Relaxed surfaces of YTi2Ir2 (I4/mmm)

Miller indices refer to the conventional cell with roughly a = 4.2 Å, c = 10.7 Å. A slab's termination, or an adsorbate's site, needn't be the most stable one. Unless it was free, the lattice is the bulk crystal's, which may come from another functional.

A (001) slab (4 Ir, 4 Ti and 2 Y atoms), relaxed in RPBE with the first 5 atoms held:
10
Lattice="4.2724 0 0 0 4.2724 0 0 0 24.8554" pbc="T T F"
Y 0 0 6.707
Ir 2.136 2.136 7.693
Ti 2.136 0 9.113
Ti 0 2.136 9.113
Ir 0 0 10.529
Y 2.136 2.136 11.882
Ir 0 0 13.142
Ti 2.136 0 14.584
Ti 0 2.136 14.584
Ir 2.136 2.136 15.878

A (001) slab (4 Ir, 4 Ti and 2 Y atoms), relaxed in RPBE with the first 5 atoms held:
10
Lattice="4.2724 0 0 0 4.2724 0 0 0 24.8554" pbc="T T F"
Ir 2.136 2.136 6.496
Ti 2.136 0 7.793
Ti 0 2.136 7.793
Ir 0 0 9.231
Y 2.136 2.136 10.529
Ir 0 0 11.873
Ti 2.136 0 13.242
Ti 0 2.136 13.242
Ir 2.136 2.136 14.671
Y 0 0 15.644

A (001) slab with O added as an adsorbate (8 Ir, 1 O, 8 Ti and 4 Y atoms), relaxed in RPBE with the first 10 atoms held:
21
Lattice="4.2724 4.2724 0 -4.2724 4.2724 0 0 0 24.8554" pbc="T T F"
Ir -2.136 2.136 6.496
Ir 2.136 2.136 6.496
Ti 0 2.136 7.793
Ti -2.136 4.272 7.793
Ti 2.136 4.272 7.793
Ti 0 6.409 7.793
Ir 0 0 9.231
Ir 0 4.272 9.231
Y -2.136 2.136 10.529
Y 2.136 2.136 10.529
Ir -4.271 4.272 11.871
Ir 0.001 4.273 11.871
Ti -0.003 6.409 13.223
Ti 0.004 2.136 13.291
Ti -2.135 4.27 13.295
Ti 2.137 4.274 13.295
Ir -2.093 2.136 14.668
Ir 2.102 2.136 14.665
Y 0 4.653 15.997
Y 0 8.165 15.997
O 0.007 6.409 17.082

A (001) slab (8 Ir, 8 Ti and 4 Y atoms), relaxed in RPBE with the first 10 atoms held:
20
Lattice="4.2724 4.2724 0 -4.2724 4.2724 0 0 0 24.8554" pbc="T T F"
Ir -2.136 2.136 6.496
Ir 2.136 2.136 6.496
Ti 0 2.136 7.793
Ti -2.136 4.272 7.793
Ti 2.136 4.272 7.793
Ti 0 6.409 7.793
Ir 0 0 9.231
Ir 0 4.272 9.231
Y -2.136 2.136 10.529
Y 2.136 2.136 10.529
Ir 0 0 11.879
Ir 0 4.272 11.878
Ti 0 2.136 13.248
Ti -2.136 4.272 13.247
Ti 2.136 4.272 13.247
Ti 0 6.408 13.246
Ir -2.136 2.136 14.679
Ir 2.136 2.136 14.679
Y 0 4.271 15.653
Y 0 8.544 15.652

A (001) slab with CO added as an adsorbate (1 C, 8 Ir, 1 O, 8 Ti and 4 Y atoms), relaxed in RPBE with the first 10 atoms held:
22
Lattice="4.2724 4.2724 0 -4.2724 4.2724 0 0 0 24.8554" pbc="T T F"
Ir -2.136 2.136 6.496
Ir 2.136 2.136 6.496
Ti 0 2.136 7.793
Ti -2.136 4.272 7.793
Ti 2.136 4.272 7.793
Ti 0 6.409 7.793
Ir 0 0 9.231
Ir 0 4.272 9.231
Y -2.136 2.136 10.529
Y 2.136 2.136 10.529
Ir 0 0 11.869
Ir -0.012 4.26 11.874
Ti 2.136 4.263 13.248
Ti -0.01 6.409 13.248
Ti 0.005 2.13 13.262
Ti -2.142 4.278 13.262
Ir 2.118 6.391 14.618
Ir 2.102 2.102 14.889
Y -0.009 4.263 15.656
Y 4.208 4.208 15.753
C 1.664 1.664 16.659
O 1.091 1.091 17.604

A (001) slab with CO added as an adsorbate (1 C, 8 Ir, 1 O, 8 Ti and 4 Y atoms), relaxed in RPBE with the first 10 atoms held:
22
Lattice="4.2724 4.2724 0 -4.2724 4.2724 0 0 0 24.8554" pbc="T T F"
Ir -2.136 2.136 6.496
Ir 2.136 2.136 6.496
Ti 0 2.136 7.793
Ti -2.136 4.272 7.793
Ti 2.136 4.272 7.793
Ti 0 6.409 7.793
Ir 0 0 9.231
Ir 0 4.272 9.231
Y -2.136 2.136 10.529
Y 2.136 2.136 10.529
Ir 0.011 4.281 11.869
Ir 4.262 4.281 11.869
Ti 2.136 4.288 13.247
Ti 0.013 2.136 13.261
Ti -2.136 4.28 13.261
Ti -0.013 6.408 13.261
Ir -2.136 2.157 14.628
Ir 2.136 2.153 14.866
Y -0.01 0.085 15.718
Y 0.01 4.357 15.718
C 2.136 2.894 16.583
O 2.136 3.691 17.534

A (001) slab with CO added as an adsorbate (1 C, 8 Ir, 1 O, 8 Ti and 4 Y atoms), relaxed in RPBE with the first 10 atoms held:
22
Lattice="4.2724 4.2724 0 -4.2724 4.2724 0 0 0 24.8554" pbc="T T F"
Ir -2.136 2.136 6.496
Ir 2.136 2.136 6.496
Ti 0 2.136 7.793
Ti -2.136 4.272 7.793
Ti 2.136 4.272 7.793
Ti 0 6.409 7.793
Ir 0 0 9.231
Ir 0 4.272 9.231
Y -2.136 2.136 10.529
Y 2.136 2.136 10.529
Ir 0.001 4.275 11.879
Ir 0.001 8.543 11.879
Ti -0.007 2.136 13.248
Ti -2.136 4.265 13.251
Ti 2.137 4.28 13.251
Ti 0.008 6.409 13.254
Ir 2.133 2.136 14.621
Ir 2.135 6.409 14.907
Y -0.003 0.002 15.662
Y -0.003 4.27 15.662
C 2.1 6.409 16.797
O 2.065 6.409 18.003

A (001) slab (4 Ir, 4 Ti and 2 Y atoms), relaxed in r2SCAN with the first 6 atoms held:
10
Lattice="4.2324 0 0 0 4.2324 0 0 0 24.7297" pbc="T T F"
Y 0 0 6.679
Ir 2.116 2.116 7.682
Ti 2.116 0 9.078
Ti 0 2.116 9.078
Ir 0 0 10.475
Y 2.116 2.116 11.755
Ir 0 0 13.036
Ti 2.116 0 14.455
Ti 0 2.116 14.455
Ir 2.116 2.116 15.723

A (001) slab (4 Ir, 4 Ti and 2 Y atoms), relaxed in r2SCAN with the first 6 atoms held:
10
Lattice="4.2324 0 0 0 4.2324 0 0 0 24.7297" pbc="T T F"
Ir 2.116 2.116 6.507
Ti 2.116 0 7.774
Ti 0 2.116 7.774
Ir 0 0 9.194
Y 2.116 2.116 10.475
Ir 0 0 11.755
Ti 2.116 0 13.123
Ti 0 2.116 13.123
Ir 2.116 2.116 14.521
Y 0 0 15.517

A (001) slab with H added as an adsorbate (1 H, 8 Ir, 8 Ti and 4 Y atoms), relaxed in r2SCAN with the first 12 atoms held:
21
Lattice="4.2324 4.2324 0 -4.2324 4.2324 0 0 0 24.7297" pbc="T T F"
Y 0 0 6.679
Y 0 4.232 6.679
Ir -2.116 2.116 7.682
Ir 2.116 2.116 7.682
Ti 0 2.116 9.078
Ti -2.116 4.232 9.078
Ti 2.116 4.232 9.078
Ti 0 6.349 9.078
Ir 0 0 10.475
Ir 0 4.232 10.475
Y -2.116 2.116 11.755
Y 2.116 2.116 11.755
Ir 0 0.001 13.019
Ir 0 4.233 13.019
Ti -0.004 2.117 14.455
Ti -2.116 4.229 14.455
Ti 2.116 4.237 14.455
Ti 0.004 6.349 14.455
Ir 2.116 2.116 15.718
Ir -2.116 2.117 15.776
H 2.116 2.116 17.359

A (001) slab with H added as an adsorbate (1 H, 8 Ir, 8 Ti and 4 Y atoms), relaxed in r2SCAN with the first 12 atoms held:
21
Lattice="4.2324 4.2324 0 -4.2324 4.2324 0 0 0 24.7297" pbc="T T F"
Ir -2.116 2.116 6.507
Ir 2.116 2.116 6.507
Ti 0 2.116 7.774
Ti -2.116 4.232 7.774
Ti 2.116 4.232 7.774
Ti 0 6.349 7.774
Ir 0 0 9.194
Ir 0 4.232 9.194
Y -2.116 2.116 10.475
Y 2.116 2.116 10.475
Ir 0 0 11.755
Ir 0 4.232 11.755
Ti -0.008 2.116 13.123
Ti -2.117 4.228 13.126
Ti 2.115 4.237 13.126
Ti -0.011 6.349 13.118
Ir 2.095 2.116 14.509
Ir 2.044 6.349 14.592
Y 0.029 4.263 15.516
Y 0.029 8.434 15.516
H 1.493 6.35 16.221
